Relaxed point defects in ZnAlGaTeSe3 (P1)

Each is one defect in a periodic cell, named by the atoms that it adds and removes. Nearby atoms may have rearranged, and its site needn't be the most stable one. Unless it was free, the lattice is the bulk crystal's, which may come from another functional.

One interstitial Se atom (Al7Ga7Se22Te7Zn7, charge -1, atomic moments summing to 0.6 μB), relaxed in r2SCAN+rVV10:
50
Lattice="8.5528 2.7518 -5.5759 2.7101 -8.5919 -5.5629 -5.5796 -0.1944 -11.1059" pbc="T T T"
Ga 2.804 -5.948 -19.391
Se 1.363 -7.445 -18.118
Se 4.345 -4.562 -18.123
Al 5.84 -5.99 -16.845
Al -0.042 -6.127 -16.694
Zn 2.917 -3.182 -16.64
Se -1.602 -7.334 -15.327
Se 4.191 -1.607 -15.232
Te 1.557 0.975 -15.169
Te 1.508 -4.778 -15.075
Te 7.012 -4.58 -14.942
Ga -0.012 -3.105 -13.782
Ga 5.513 -2.945 -13.682
Se 2.704 -7.434 -12.951
Se 4.062 0.883 -12.681
Se -1.591 -4.47 -12.527
Se -4.217 -1.681 -12.531
Se 1.481 -1.687 -12.533
Se 7.118 -1.568 -12.494
Se 4.116 -4.44 -12.436
Se 0.245 -7.761 -11.978
Zn 5.594 -5.877 -11.05
Al -2.911 -3.083 -11.088
Al 8.382 -3.092 -11.137
Zn 0.153 -0.141 -11.128
Zn 5.673 -0.13 -11.086
Al 2.763 -3.069 -11.046
Zn -0.244 -5.626 -10.9
Se 1.623 1.346 -9.911
Se 6.964 -4.345 -9.661
Se 7.114 1.327 -9.686
Se 1.347 -4.347 -9.599
Te -1.286 -1.71 -9.562
Te 4.293 -1.683 -9.493
Te 4.309 -7.484 -9.438
Ga -3.103 -0.308 -8.388
Ga 2.716 -5.838 -8.257
Ga 8.401 -0.154 -8.282
Ga 2.584 -0.1 -8.164
Se 1.155 -7.228 -7.023
Se 4.3 -4.459 -6.998
Se 6.973 -1.62 -6.952
Se 4.243 1.247 -6.953
Se 1.459 -1.862 -6.885
Zn 8.478 2.741 -5.665
Al 0.154 -0.301 -5.596
Al 5.555 -0.224 -5.592
Zn 2.967 -3.078 -5.491
Se 4.193 -1.501 -4.076
Te 1.423 -4.553 -3.963

One interstitial Te atom (Al7Ga7Se21Te8Zn7, charge -2), loosely relaxed in r2SCAN+rVV10:
50
Lattice="8.5528 2.7518 -5.5759 2.7101 -8.5919 -5.5629 -5.5796 -0.1944 -11.1059" pbc="T T T"
Ga 2.832 -5.919 -19.412
Se 4.406 -4.55 -18.2
Se 1.419 -7.446 -18.14
Al 6.051 -5.946 -16.995
Al 0.003 -6.148 -16.722
Zn 2.987 -3.194 -16.721
Se -1.529 -7.394 -15.373
Se 4.195 -1.587 -15.309
Te 1.544 0.981 -15.208
Te 1.55 -4.747 -15.145
Te 6.923 -4.508 -14.792
Ga 0.02 -3.136 -13.792
Ga 5.5 -2.798 -13.628
Te 2.702 -7.378 -12.897
Se 4.026 0.702 -12.814
Se -4.206 -1.709 -12.566
Se -1.54 -4.515 -12.54
Se 1.493 -1.713 -12.548
Se 4.13 -4.337 -12.394
Se 7.134 -1.476 -12.433
Se -0.229 -7.896 -11.945
Al -2.864 -3.103 -11.14
Al 8.382 -3.07 -11.145
Zn 0.263 -0.07 -11.142
Zn 5.565 -0.143 -11.065
Zn 5.59 -5.855 -11.047
Al 2.75 -3.032 -10.987
Zn -0.268 -5.713 -10.827
Se 1.759 1.47 -10.074
Se 6.966 -4.319 -9.663
Se 1.35 -4.392 -9.596
Te -1.219 -1.715 -9.641
Se 7.028 1.331 -9.623
Te 4.367 -7.494 -9.389
Te 4.16 -1.592 -9.403
Ga -3.085 -0.45 -8.434
Ga 2.743 -5.849 -8.252
Ga 8.372 -0.166 -8.292
Ga 2.323 0.08 -8.045
Se 1.177 -7.216 -7.008
Se 4.322 -4.468 -6.99
Se 6.964 -1.632 -6.963
Se 4.219 1.249 -6.927
Se 1.46 -1.935 -6.796
Zn 8.507 2.727 -5.692
Al 5.537 -0.232 -5.607
Al 0.174 -0.428 -5.45
Zn 2.997 -3.119 -5.447
Se 4.212 -1.517 -4.061
Te 1.421 -4.567 -3.942

One interstitial Te atom (Al7Ga7Se21Te8Zn7, charge -1, atomic moments summing to 0.6 μB), loosely relaxed in r2SCAN+rVV10:
50
Lattice="8.5528 2.7518 -5.5759 2.7101 -8.5919 -5.5629 -5.5796 -0.1944 -11.1059" pbc="T T T"
Ga 2.844 -5.973 -19.394
Se 1.419 -7.445 -18.074
Se 4.401 -4.631 -18.129
Al 5.89 -6.082 -16.829
Zn 2.988 -3.161 -16.75
Al -0.045 -6.125 -16.7
Se -1.589 -7.412 -15.388
Se 4.221 -1.621 -15.287
Te 1.521 -4.674 -15.204
Te 1.575 0.966 -15.223
Te 7.045 -4.54 -14.895
Ga -0.068 -3.161 -13.805
Ga 5.61 -2.852 -13.695
Se 3.831 0.557 -12.709
Se -4.145 -1.727 -12.578
Te 2.078 -6.788 -12.458
Se -1.494 -4.638 -12.522
Se 1.413 -1.751 -12.509
Se 7.2 -1.499 -12.464
Se 4.198 -4.367 -12.428
Se -0.318 -8.223 -12.052
Al -2.851 -3.2 -11.179
Al 8.433 -3.09 -11.151
Zn 5.654 -0.098 -11.151
Zn 5.661 -5.85 -11.057
Zn 0.185 -0.142 -11.053
Al 2.746 -3.081 -11.016
Zn 0.053 -5.782 -10.921
Se 7.022 -4.34 -9.659
Se 7.095 1.341 -9.669
Se 1.592 1.355 -9.739
Te -1.307 -1.791 -9.608
Se 1.343 -4.224 -9.456
Te 4.38 -1.731 -9.505
Te 4.427 -7.411 -9.342
Ga -3.338 -0.655 -8.54
Ga 8.43 -0.14 -8.322
Ga 2.76 -5.753 -8.239
Ga 2.804 -0.097 -8.244
Se 1.204 -7.202 -7.058
Se 7.007 -1.609 -7.007
Se 4.29 -4.388 -6.945
Se 1.37 -1.548 -6.919
Se 4.329 1.27 -6.946
Zn 2.85 -2.944 -5.557
Al 5.587 -0.259 -5.6
Al 0.132 -0.126 -5.411
Se 4.174 -1.479 -4.089
Te 1.471 -4.525 -3.997
Zn -0.049 -0.046 -0.175

One interstitial Zn atom (Al7Ga7Se21Te7Zn8, charge +2), relaxed in r2SCAN+rVV10:
50
Lattice="8.5528 2.7518 -5.5759 2.7101 -8.5919 -5.5629 -5.5796 -0.1944 -11.1059" pbc="T T T"
Zn 5.659 -6.039 -22.191
Ga 2.716 -5.926 -19.35
Se 1.238 -7.379 -18.084
Se 4.232 -4.523 -18.062
Al -0.106 -6.017 -16.62
Al 5.484 -5.99 -16.649
Zn 2.819 -3.082 -16.641
Se -1.597 -7.251 -15.186
Se 4.135 -1.564 -15.18
Te 1.461 -4.654 -15.056
Te 7.1 -4.67 -15.066
Te 1.535 1.013 -15.077
Ga 5.499 -3.044 -13.874
Ga -0.091 -3.02 -13.787
Se 1.331 -7.278 -12.51
Se -1.56 -4.481 -12.501
Se 4.092 -4.456 -12.495
Se -4.231 -1.629 -12.523
Se 1.43 -1.603 -12.511
Se 4.14 1.191 -12.503
Se 7.01 -1.649 -12.432
Zn 0.114 -0.045 -11.16
Zn -0.149 -5.879 -11.107
Zn 5.603 -5.805 -11.085
Al -3.019 -3.158 -11.148
Al 8.408 -3.126 -11.05
Al 2.744 -3.019 -11.127
Zn 5.617 -0.065 -11.026
Se 1.361 -4.448 -9.677
Te -1.503 -1.557 -9.684
Se 6.902 -4.311 -9.631
Se 1.34 1.362 -9.596
Se 6.971 1.358 -9.591
Te 4.211 -7.401 -9.538
Te 4.3 -1.734 -9.5
Ga 2.77 -0.053 -8.278
Zn -0.005 -3.044 -8.213
Ga 8.356 -0.093 -8.223
Ga 2.72 -5.836 -8.126
Ga -2.998 -0.028 -8.138
Se 4.21 -4.352 -6.95
Se 6.899 -1.551 -6.952
Se 1.172 -7.244 -6.937
Se 4.254 1.299 -6.941
Se 1.332 -1.512 -6.839
Al 5.542 -0.165 -5.529
Al -0.179 -0.129 -5.462
Zn 2.868 -2.971 -5.44
Se 4.101 -1.396 -4.046
Te 1.374 -4.464 -3.934

One interstitial Ga atom (Al7Ga8Se21Te7Zn7, charge +3), loosely relaxed in r2SCAN+rVV10:
50
Lattice="8.5528 2.7518 -5.5759 2.7101 -8.5919 -5.5629 -5.5796 -0.1944 -11.1059" pbc="T T T"
Ga 2.711 -5.946 -19.346
Se 1.231 -7.408 -18.082
Se 4.225 -4.543 -18.056
Al -0.097 -6.044 -16.606
Al 5.467 -6.006 -16.639
Zn 2.8 -3.118 -16.637
Zn 2.94 2.505 -16.613
Se -1.601 -7.284 -15.187
Se 4.107 -1.58 -15.167
Te 1.52 0.984 -15.065
Te 1.46 -4.681 -15.038
Te 7.09 -4.706 -15.035
Ga 5.459 -3.083 -13.897
Ga -0.103 -3.04 -13.794
Se 1.32 -7.278 -12.483
Se -1.564 -4.502 -12.493
Se 4.078 -4.474 -12.476
Se 9.714 -4.537 -12.502
Se -4.23 -1.65 -12.52
Se 1.418 -1.623 -12.512
Se 4.123 1.167 -12.495
Se 7.02 -1.657 -12.43
Al -3.051 -3.211 -11.157
Zn 0.146 -0.039 -11.18
Zn -0.196 -5.904 -11.087
Zn 5.593 -5.819 -11.071
Al 2.742 -3.01 -11.128
Al 8.43 -3.171 -11.022
Zn 5.598 -0.052 -11.001
Te -1.528 -1.552 -9.688
Se 1.349 -4.461 -9.632
Se 6.888 -4.325 -9.623
Se 1.322 1.349 -9.578
Se 6.96 1.336 -9.56
Te 4.197 -7.422 -9.535
Te 4.312 -1.767 -9.494
Ga 2.79 -0.06 -8.312
Ga -0.05 -3.039 -8.228
Ga 8.352 -0.128 -8.205
Ga 2.732 -5.888 -8.067
Ga -3.033 -0.014 -8.084
Se 4.213 -4.376 -6.938
Se 6.889 -1.58 -6.942
Se 4.227 1.268 -6.921
Se 1.307 -1.55 -6.846
Al 5.532 -0.197 -5.519
Zn 2.868 -3.028 -5.413
Al -0.215 -0.145 -5.434
Se 4.075 -1.42 -4.043
Te 1.373 -4.501 -3.91

One interstitial Ga atom (Al7Ga8Se21Te7Zn7, charge +1), relaxed in r2SCAN+rVV10:
50
Lattice="8.5528 2.7518 -5.5759 2.7101 -8.5919 -5.5629 -5.5796 -0.1944 -11.1059" pbc="T T T"
Ga 2.662 -6.065 -19.473
Se 1.274 -7.477 -18.086
Se 4.045 -4.7 -17.976
Al -0.028 -5.989 -16.727
Al 5.548 -6.089 -16.617
Zn 2.806 -3.035 -16.597
Se -1.433 -7.44 -15.429
Se 4.227 -1.612 -15.206
Te 1.61 0.984 -15.151
Te 1.49 -4.676 -15.051
Te 7.145 -4.658 -15.096
Ga 0.057 -2.885 -13.855
Ga 5.614 -3.021 -13.786
Ga -1.982 -6.734 -12.871
Se -4.17 -1.66 -12.58
Se 1.432 -7.294 -12.489
Se 4.115 -4.467 -12.544
Se 7.147 -1.627 -12.523
Se 1.556 -1.544 -12.505
Se 4.19 1.135 -12.52
Se -1.336 -4.234 -12.359
Zn 5.614 -5.827 -11.148
Al 2.785 -3.073 -11.105
Al 8.415 -3.114 -11.122
Zn 0.083 -0.17 -11.059
Zn 5.734 -0.177 -11.1
Zn 0.122 -5.829 -10.982
Al -2.947 -3.009 -11.031
Se 6.935 -4.345 -9.684
Te 4.258 -7.39 -9.552
Se 1.366 -4.29 -9.589
Se 1.394 1.297 -9.583
Se 7.073 1.301 -9.649
Te -1.305 -1.741 -9.477
Te 4.36 -1.735 -9.531
Ga 8.444 -0.152 -8.28
Ga 2.747 -5.747 -8.243
Ga -2.84 -0.129 -8.154
Ga 2.787 -0.142 -8.221
Se 1.209 -7.193 -7.032
Se 4.256 -4.328 -6.976
Se 6.954 -1.576 -6.997
Se 4.306 1.306 -6.999
Se 1.336 -1.595 -6.924
Zn 8.478 2.699 -5.719
Al 5.588 -0.16 -5.609
Zn 2.851 -2.926 -5.507
Al -0.026 -0.202 -5.515
Se 4.161 -1.376 -4.106
Te 1.471 -4.544 -3.954

One interstitial Ga atom (Al7Ga8Se21Te7Zn7, charge +2, atomic moments summing to 0.6 μB), relaxed in r2SCAN+rVV10:
50
Lattice="8.5528 2.7518 -5.5759 2.7101 -8.5919 -5.5629 -5.5796 -0.1944 -11.1059" pbc="T T T"
Ga 2.639 -6.107 -19.457
Se 1.266 -7.505 -18.045
Se 4.06 -4.74 -17.95
Al -0.004 -5.985 -16.693
Al 5.605 -6.105 -16.613
Zn 2.817 -3.024 -16.559
Se -1.379 -7.463 -15.319
Se 4.234 -1.612 -15.177
Te 7.151 -4.663 -15.121
Te 1.624 0.954 -15.091
Te 1.517 -4.684 -15.028
Ga 5.614 -3.053 -13.787
Ga 0.081 -2.9 -13.831
Ga -2.681 -6.13 -13.568
Se 1.444 -7.3 -12.491
Se 4.136 -4.499 -12.526
Se 7.15 -1.653 -12.527
Se -4.15 -1.65 -12.53
Se 1.573 -1.572 -12.48
Se 4.242 1.155 -12.521
Se -1.326 -4.295 -12.352
Al 8.361 -3.199 -11.161
Zn 5.627 -5.861 -11.132
Al 2.801 -3.109 -11.087
Zn 5.748 -0.2 -11.088
Zn 0.103 -5.885 -11
Al -2.929 -3.033 -11.004
Zn 0.125 -0.173 -11.047
Se 7.08 1.303 -9.65
Se 6.929 -4.36 -9.648
Se 1.354 -4.334 -9.601
Se 1.423 1.31 -9.589
Te 4.284 -7.413 -9.52
Te -1.25 -1.775 -9.482
Te 4.37 -1.752 -9.521
Ga 2.738 -5.772 -8.249
Ga 2.821 -0.123 -8.23
Ga 8.393 -0.084 -8.18
Ga -2.746 -0.186 -8.115
Se 1.243 -7.238 -6.996
Se 4.264 -4.37 -6.964
Se 6.956 -1.593 -6.972
Se 4.345 1.306 -6.988
Se 1.354 -1.578 -6.945
Zn 2.947 -2.841 -5.586
Al 5.595 -0.158 -5.575
Zn 8.478 2.685 -5.633
Al 0.001 -0.197 -5.505
Te 1.375 -4.409 -4.083
Se 4.172 -1.381 -4.069

One interstitial Al atom (Al8Ga7Se21Te7Zn7, charge +3), relaxed in r2SCAN+rVV10:
50
Lattice="8.5528 2.7518 -5.5759 2.7101 -8.5919 -5.5629 -5.5796 -0.1944 -11.1059" pbc="T T T"
Ga 2.708 -6.039 -19.397
Se 1.246 -7.504 -18.101
Se 4.234 -4.611 -18.132
Al -0.231 -6.202 -16.76
Zn 2.959 -3.036 -16.79
Al 5.558 -5.985 -16.732
Te 1.289 -4.55 -15.287
Se -1.639 -7.313 -15.195
Se 4.136 -1.64 -15.187
Te 7.147 -4.767 -15.089
Te 1.575 0.918 -15.074
Ga 5.604 -3.055 -13.926
Al 2.785 -6.051 -13.789
Ga -0.216 -3.004 -13.69
Se 1.286 -7.407 -12.454
Se -1.614 -4.572 -12.518
Se 9.71 -4.567 -12.546
Se -4.221 -1.694 -12.527
Se 1.425 -1.674 -12.522
Se 7.038 -1.732 -12.527
Se 4.186 1.144 -12.516
Se 4.128 -4.548 -12.442
Al -2.98 -3.151 -11.102
Al 8.354 -3.186 -11.12
Zn -0.089 -0.303 -11.12
Zn 5.699 -0.213 -11.119
Zn 5.71 -6.032 -11.005
Zn -0.145 -5.787 -11.016
Al 2.595 -3.135 -11.037
Se 1.451 1.159 -9.663
Se 6.995 1.281 -9.668
Se 1.222 -4.402 -9.577
Se 6.893 -4.406 -9.644
Te 4.309 -1.827 -9.582
Te 4.209 -7.496 -9.495
Te -1.348 -1.867 -9.492
Ga -2.992 -0.23 -8.379
Ga 8.393 -0.15 -8.281
Ga 2.624 -5.865 -8.227
Ga 2.844 -0.294 -8.107
Se 4.175 -4.441 -7.014
Se 1.27 -1.69 -6.964
Se 6.917 -1.617 -7.016
Se 4.33 1.215 -6.981
Zn 8.49 2.679 -5.575
Zn 2.787 -3.039 -5.531
Al -0.005 -0.317 -5.478
Al 5.596 -0.255 -5.535
Se 4.084 -1.485 -4.117
Te 1.369 -4.564 -3.98

One interstitial Al atom (Al8Ga7Se21Te7Zn7, charge +2, atomic moments summing to 0.5 μB), loosely relaxed in r2SCAN+rVV10:
50
Lattice="8.5528 2.7518 -5.5759 2.7101 -8.5919 -5.5629 -5.5796 -0.1944 -11.1059" pbc="T T T"
Ga 2.717 -6.026 -19.407
Se 1.262 -7.485 -18.099
Se 4.244 -4.633 -18.108
Zn 2.952 -3.074 -16.758
Al -0.212 -6.209 -16.721
Al 5.545 -6.043 -16.707
Se -1.654 -7.368 -15.243
Te 1.371 -4.638 -15.215
Se 4.161 -1.632 -15.227
Te 7.117 -4.731 -15.108
Te 1.554 0.923 -15.114
Ga 5.687 -2.935 -13.885
Ga -0.172 -3.042 -13.715
Al 2.859 -6.098 -13.614
Se -4.219 -1.692 -12.554
Se 1.208 -7.467 -12.511
Se -1.588 -4.589 -12.54
Se 4.206 -4.417 -12.475
Se 1.428 -1.677 -12.535
Se 7.159 -1.6 -12.501
Se 4.014 0.949 -12.469
Zn -0.111 -5.825 -11.05
Al -2.964 -3.156 -11.142
Al 8.369 -3.155 -11.125
Zn -0.089 -0.307 -11.123
Zn 5.687 -0.206 -11.088
Zn 5.668 -5.973 -11.049
Al 2.637 -3.113 -11.048
Se 6.908 -4.394 -9.66
Se 1.421 1.159 -9.656
Se 7.002 1.296 -9.657
Se 1.247 -4.408 -9.619
Te 4.204 -7.472 -9.526
Te -1.407 -1.839 -9.522
Te 4.313 -1.827 -9.538
Ga -3.134 -0.329 -8.268
Ga 8.386 -0.15 -8.286
Ga 2.637 -5.85 -8.24
Ga 2.813 -0.271 -8.122
Se 1.137 -7.294 -7.003
Se 4.183 -4.45 -6.986
Se 1.257 -1.669 -6.952
Se 6.925 -1.627 -7.007
Se 4.308 1.223 -6.98
Al 5.579 -0.26 -5.555
Zn 8.471 2.681 -5.625
Zn 2.778 -3.032 -5.53
Al -0.045 -0.265 -5.511
Se 4.099 -1.498 -4.116
Te 1.38 -4.562 -3.961

Se in place of one Zn atom (Al7Ga7Se22Te7Zn6, charge +4), loosely relaxed in r2SCAN+rVV10:
49
Lattice="8.5528 2.7518 -5.5759 2.7101 -8.5919 -5.5629 -5.5796 -0.1944 -11.1059" pbc="T T T"
Ga 2.873 -5.98 -19.281
Se 1.311 -7.428 -18.111
Se 4.422 -4.602 -17.959
Al -0.145 -6.02 -16.812
Se 2.977 2.435 -16.692
Zn 2.866 -3.231 -16.628
Al 5.568 -6.178 -16.533
Se -1.563 -7.43 -15.233
Se 4.202 -1.728 -15.185
Te 1.356 -4.755 -15.087
Te 7.273 -4.411 -14.978
Te 1.757 0.706 -14.888
Ga -0.157 -3.045 -13.839
Ga 5.563 -2.935 -13.608
Se 9.224 -4.471 -13.065
Se -1.613 -4.531 -12.568
Se 1.337 -1.527 -12.605
Se 1.345 -7.334 -12.519
Se 4.126 -4.49 -12.503
Se -4.175 -1.782 -12.507
Se 7.078 -1.476 -12.482
Se 4.216 1.114 -12.404
Zn 0.059 -5.718 -11.207
Al 8.276 -3.075 -11.199
Al 2.782 -2.986 -11.193
Zn 5.609 -5.866 -11.031
Al -2.869 -3.232 -10.993
Zn 0.036 -0.09 -11.015
Zn 5.698 -0.176 -10.946
Se 1.236 -4.17 -9.777
Se 7.057 -4.43 -9.633
Se 7.031 1.331 -9.583
Te 4.153 -7.424 -9.519
Te -1.33 -1.761 -9.52
Te 4.328 -1.797 -9.484
Se 1.393 1.317 -9.492
Ga 2.51 -5.742 -8.478
Ga 8.286 -0.273 -8.317
Ga 2.788 -0.171 -8.163
Ga -2.854 -0.236 -8.109
Se 3.978 -4.475 -7.006
Se 1.255 -1.615 -6.967
Se 6.92 -1.679 -6.918
Se 4.308 1.285 -6.918
Al 5.538 -0.256 -5.557
Zn 2.726 -2.926 -5.541
Al -0.079 -0.235 -5.538
Se 4.042 -1.421 -4.084
Te 1.409 -4.596 -3.999

Se in place of one Zn atom (Al7Ga7Se22Te7Zn6, charge +2), relaxed in r2SCAN+rVV10:
49
Lattice="8.5528 2.7518 -5.5759 2.7101 -8.5919 -5.5629 -5.5796 -0.1944 -11.1059" pbc="T T T"
Ga 2.727 -5.937 -19.283
Se 1.262 -7.445 -18.069
Se 4.293 -4.588 -18.035
Al -0.107 -6.016 -16.687
Se -2.863 -8.719 -16.635
Al 5.551 -6.076 -16.602
Zn 2.858 -3.144 -16.635
Se 4.172 -1.65 -15.193
Te 1.46 -4.717 -15.068
Te 7.136 -4.633 -15.073
Se -1.528 -7.201 -15.033
Te 1.631 0.908 -15.025
Ga -0.088 -3.056 -13.81
Ga 5.553 -3.047 -13.77
Se 9.548 -4.492 -12.68
Se -4.164 -1.844 -12.624
Se 1.41 -1.602 -12.558
Se 1.37 -7.342 -12.502
Se -1.518 -4.545 -12.531
Se 4.09 -4.507 -12.511
Se 7.073 -1.616 -12.536
Se 4.174 1.138 -12.492
Zn -0.007 -5.854 -11.094
Zn 5.574 -5.88 -11.087
Al -2.905 -3.228 -11.076
Al 2.729 -3.084 -11.13
Al 8.287 -3.088 -11.105
Zn 0.051 -0.167 -11.054
Zn 5.678 -0.198 -11.076
Se 1.254 -4.317 -9.662
Se 6.931 -4.403 -9.633
Te -1.374 -1.764 -9.551
Se 1.378 1.298 -9.594
Se 6.995 1.291 -9.632
Te 4.188 -7.453 -9.518
Te 4.302 -1.776 -9.531
Ga 2.643 -5.767 -8.32
Ga 8.313 -0.231 -8.319
Ga 2.758 -0.15 -8.225
Ga -2.855 -0.199 -8.134
Se 4.13 -4.413 -6.961
Se 1.273 -1.596 -6.96
Se 6.906 -1.649 -6.962
Se 4.286 1.276 -6.956
Al 5.529 -0.241 -5.601
Zn 2.759 -2.917 -5.541
Al -0.09 -0.239 -5.522
Se 4.108 -1.427 -4.077
Te 1.399 -4.555 -3.996

Se in place of one Zn atom (Al7Ga7Se22Te7Zn6, charge +3, atomic moments summing to 0.6 μB), loosely relaxed in r2SCAN+rVV10:
49
Lattice="8.5528 2.7518 -5.5759 2.7101 -8.5919 -5.5629 -5.5796 -0.1944 -11.1059" pbc="T T T"
Ga 2.791 -5.928 -19.277
Se 1.294 -7.434 -18.094
Se 4.363 -4.585 -17.998
Al -0.114 -6.019 -16.738
Al 5.567 -6.126 -16.566
Zn 2.865 -3.186 -16.627
Se 4.182 -1.684 -15.184
Se -1.528 -7.303 -15.112
Te 1.414 -4.732 -15.068
Te 7.175 -4.535 -15.053
Te 1.691 0.864 -15.003
Ga -0.102 -3.041 -13.806
Ga 5.55 -3.002 -13.684
Se 9.394 -4.517 -12.848
Se -1.567 -4.535 -12.557
Se -4.178 -1.825 -12.585
Se 1.397 -1.57 -12.566
Se 1.366 -7.332 -12.504
Se 4.091 -4.508 -12.506
Se 7.085 -1.561 -12.523
Se 4.19 1.119 -12.456
Al 8.297 -3.091 -11.156
Zn 5.583 -5.862 -11.06
Zn 0.022 -5.784 -11.143
Al 2.742 -3.05 -11.146
Se -5.57 -0.21 -11.11
Al -2.892 -3.229 -11.037
Zn 5.692 -0.202 -11.031
Zn 0.057 -0.13 -11.045
Se 1.241 -4.261 -9.693
Se 6.981 -4.399 -9.63
Se 7.009 1.302 -9.619
Te 4.17 -7.436 -9.516
Te -1.355 -1.756 -9.544
Te 4.305 -1.778 -9.509
Se 1.387 1.304 -9.546
Ga 2.563 -5.783 -8.364
Ga 8.287 -0.259 -8.317
Ga 2.762 -0.163 -8.188
Ga -2.848 -0.213 -8.11
Se 4.061 -4.451 -6.979
Se 1.256 -1.616 -6.965
Se 6.906 -1.678 -6.942
Se 4.287 1.29 -6.944
Al 5.531 -0.243 -5.6
Zn 2.754 -2.916 -5.545
Al -0.081 -0.238 -5.53
Se 4.094 -1.421 -4.079
Te 1.403 -4.56 -3.999

Se in place of one Ga atom (Al7Ga6Se22Te7Zn7, charge +3), loosely relaxed in r2SCAN+rVV10:
49
Lattice="8.5528 2.7518 -5.5759 2.7101 -8.5919 -5.5629 -5.5796 -0.1944 -11.1059" pbc="T T T"
Ga 2.694 -5.921 -19.356
Se 1.188 -7.354 -18.058
Se 4.182 -4.513 -18.055
Al 5.514 -6.015 -16.737
Zn 2.798 -3.077 -16.602
Al -0.15 -6.075 -16.537
Zn 2.942 2.483 -16.539
Te 7.101 -4.669 -15.157
Se 4.183 -1.614 -15.199
Se -1.573 -7.346 -15.1
Te 1.45 0.929 -15.036
Te 1.607 -4.826 -14.922
Se -0.078 -3.085 -13.756
Ga 5.628 -2.995 -13.826
Se 4.186 -4.521 -12.574
Se 1.415 -7.455 -12.547
Se 1.491 -1.766 -12.455
Se -4.303 -1.694 -12.496
Se 7.156 -1.627 -12.542
Se 4.157 1.111 -12.532
Se -1.432 -4.611 -12.442
Zn 5.781 -5.761 -11.215
Zn 0.123 -6.026 -11.065
Al -2.981 -3.112 -11.106
Al 8.401 -3.098 -11.097
Zn -0.073 -0.186 -11.136
Zn 5.726 -0.184 -11.134
Al 2.867 -3.265 -11.05
Se 1.282 1.34 -9.753
Te 4.376 -7.533 -9.744
Se 1.527 -4.635 -9.62
Se 6.903 -4.299 -9.644
Te -1.32 -1.842 -9.581
Te 4.253 -1.684 -9.574
Se 7.001 1.283 -9.618
Ga 2.652 -0.073 -8.282
Ga -2.891 -0.237 -8.236
Ga 8.283 -0.198 -8.179
Ga 2.8 -5.86 -7.951
Se 4.281 1.362 -7.159
Se 1.233 -1.675 -7.118
Se 1.228 -7.318 -6.903
Se 4.249 -4.309 -6.812
Se 6.76 -1.595 -6.836
Al -0.104 -0.412 -5.603
Al 5.367 -0.04 -5.567
Zn 2.632 -2.821 -5.497
Se 3.568 -0.915 -4.064
Te 1.389 -4.482 -3.911

Se in place of one Ga atom (Al7Ga6Se22Te7Zn7, charge +1), relaxed in r2SCAN+rVV10:
49
Lattice="8.5528 2.7518 -5.5759 2.7101 -8.5919 -5.5629 -5.5796 -0.1944 -11.1059" pbc="T T T"
Ga 2.689 -5.974 -19.36
Se 1.262 -7.431 -18.024
Se 4.194 -4.58 -18.046
Al 5.529 -6.04 -16.675
Al -0.174 -6.091 -16.639
Zn 2.846 -3.07 -16.634
Zn 2.953 2.533 -16.636
Se -1.571 -7.332 -15.152
Se 4.167 -1.626 -15.16
Te 7.103 -4.693 -15.092
Te 1.529 0.969 -15.082
Te 1.474 -4.725 -15.038
Ga 5.568 -3.056 -13.784
Se -0.154 -3.035 -13.724
Se 1.357 -7.36 -12.526
Se -1.67 -4.736 -12.452
Se 4.096 -4.513 -12.511
Se -4.215 -1.693 -12.495
Se 7.092 -1.653 -12.523
Se 1.651 -1.563 -12.452
Se 4.193 1.15 -12.512
Zn -0.004 -5.924 -11.061
Zn 5.592 -5.843 -11.089
Al -2.959 -3.171 -11.082
Al 8.36 -3.132 -11.114
Zn 0.071 -0.212 -11.081
Zn 5.699 -0.193 -11.094
Al 2.777 -3.152 -11.044
Se 1.348 1.329 -9.652
Se 1.298 -4.406 -9.639
Se 6.901 -4.347 -9.641
Te -1.328 -1.816 -9.556
Se 7.012 1.298 -9.635
Te 4.217 -7.449 -9.547
Te 4.301 -1.73 -9.497
Ga 8.389 -0.136 -8.254
Ga 2.672 -5.831 -8.216
Ga -2.875 -0.182 -8.235
Ga 2.72 -0.101 -8.228
Se 4.196 -4.397 -6.955
Se 1.248 -1.585 -6.992
Se 6.911 -1.586 -6.96
Se 4.259 1.319 -6.991
Se 1.194 -7.272 -6.943
Zn 2.728 -2.955 -5.591
Al 5.547 -0.143 -5.599
Al -0.092 -0.229 -5.529
Se 3.982 -1.338 -4.199
Te 1.386 -4.514 -3.98

Se in place of one Al atom (Al6Ga7Se22Te7Zn7, charge +3), loosely relaxed in r2SCAN+rVV10:
49
Lattice="8.5528 2.7518 -5.5759 2.7101 -8.5919 -5.5629 -5.5796 -0.1944 -11.1059" pbc="T T T"
Ga 2.728 -5.924 -19.407
Se 4.27 -4.61 -18.075
Se 1.247 -7.452 -18.044
Al 5.525 -6.096 -16.629
Se -0.076 -6.04 -16.572
Zn 2.896 -3.156 -16.607
Se 4.148 -1.573 -15.231
Se -1.507 -7.332 -15.125
Te 1.578 1.006 -15.093
Te 7.044 -4.712 -15.033
Te 1.778 -4.843 -14.777
Ga 5.477 -3.018 -13.864
Ga -0.005 -3.082 -13.734
Se -1.567 -4.513 -12.557
Se 3.905 -4.47 -12.625
Se 7.013 -1.7 -12.515
Se -4.184 -1.641 -12.532
Se 1.457 -1.573 -12.5
Se 1.287 -7.374 -12.413
Se 4.173 1.049 -12.449
Zn 5.622 -5.981 -11.156
Zn 5.932 -0.057 -11.158
Zn -0.204 -5.928 -11.102
Al 2.517 -3.184 -11.102
Al -2.931 -3.123 -11.131
Al 8.392 -3.108 -11.144
Zn 0.03 -0.231 -11.013
Se 6.904 -4.383 -9.752
Se 1.057 -4.379 -9.68
Se 1.401 1.211 -9.608
Te 4.201 -7.358 -9.497
Te -1.364 -1.808 -9.509
Se 6.984 1.286 -9.489
Te 4.159 -2.004 -9.344
Ga 2.621 -5.631 -8.381
Ga 8.47 -0.178 -8.231
Ga -2.853 -0.246 -8.112
Ga 2.645 -0.193 -8.088
Se 4.141 -3.859 -7.461
Se 1.306 -7.125 -6.988
Se 6.987 -1.647 -6.963
Se 4.299 1.186 -7.001
Se 1.136 -1.58 -6.853
Zn 2.76 -2.852 -5.574
Al 5.625 -0.237 -5.56
Al -0.15 -0.182 -5.388
Se 4.217 -1.505 -4.089
Te 1.453 -4.525 -4.028
Zn -0.018 -0.001 -0.041
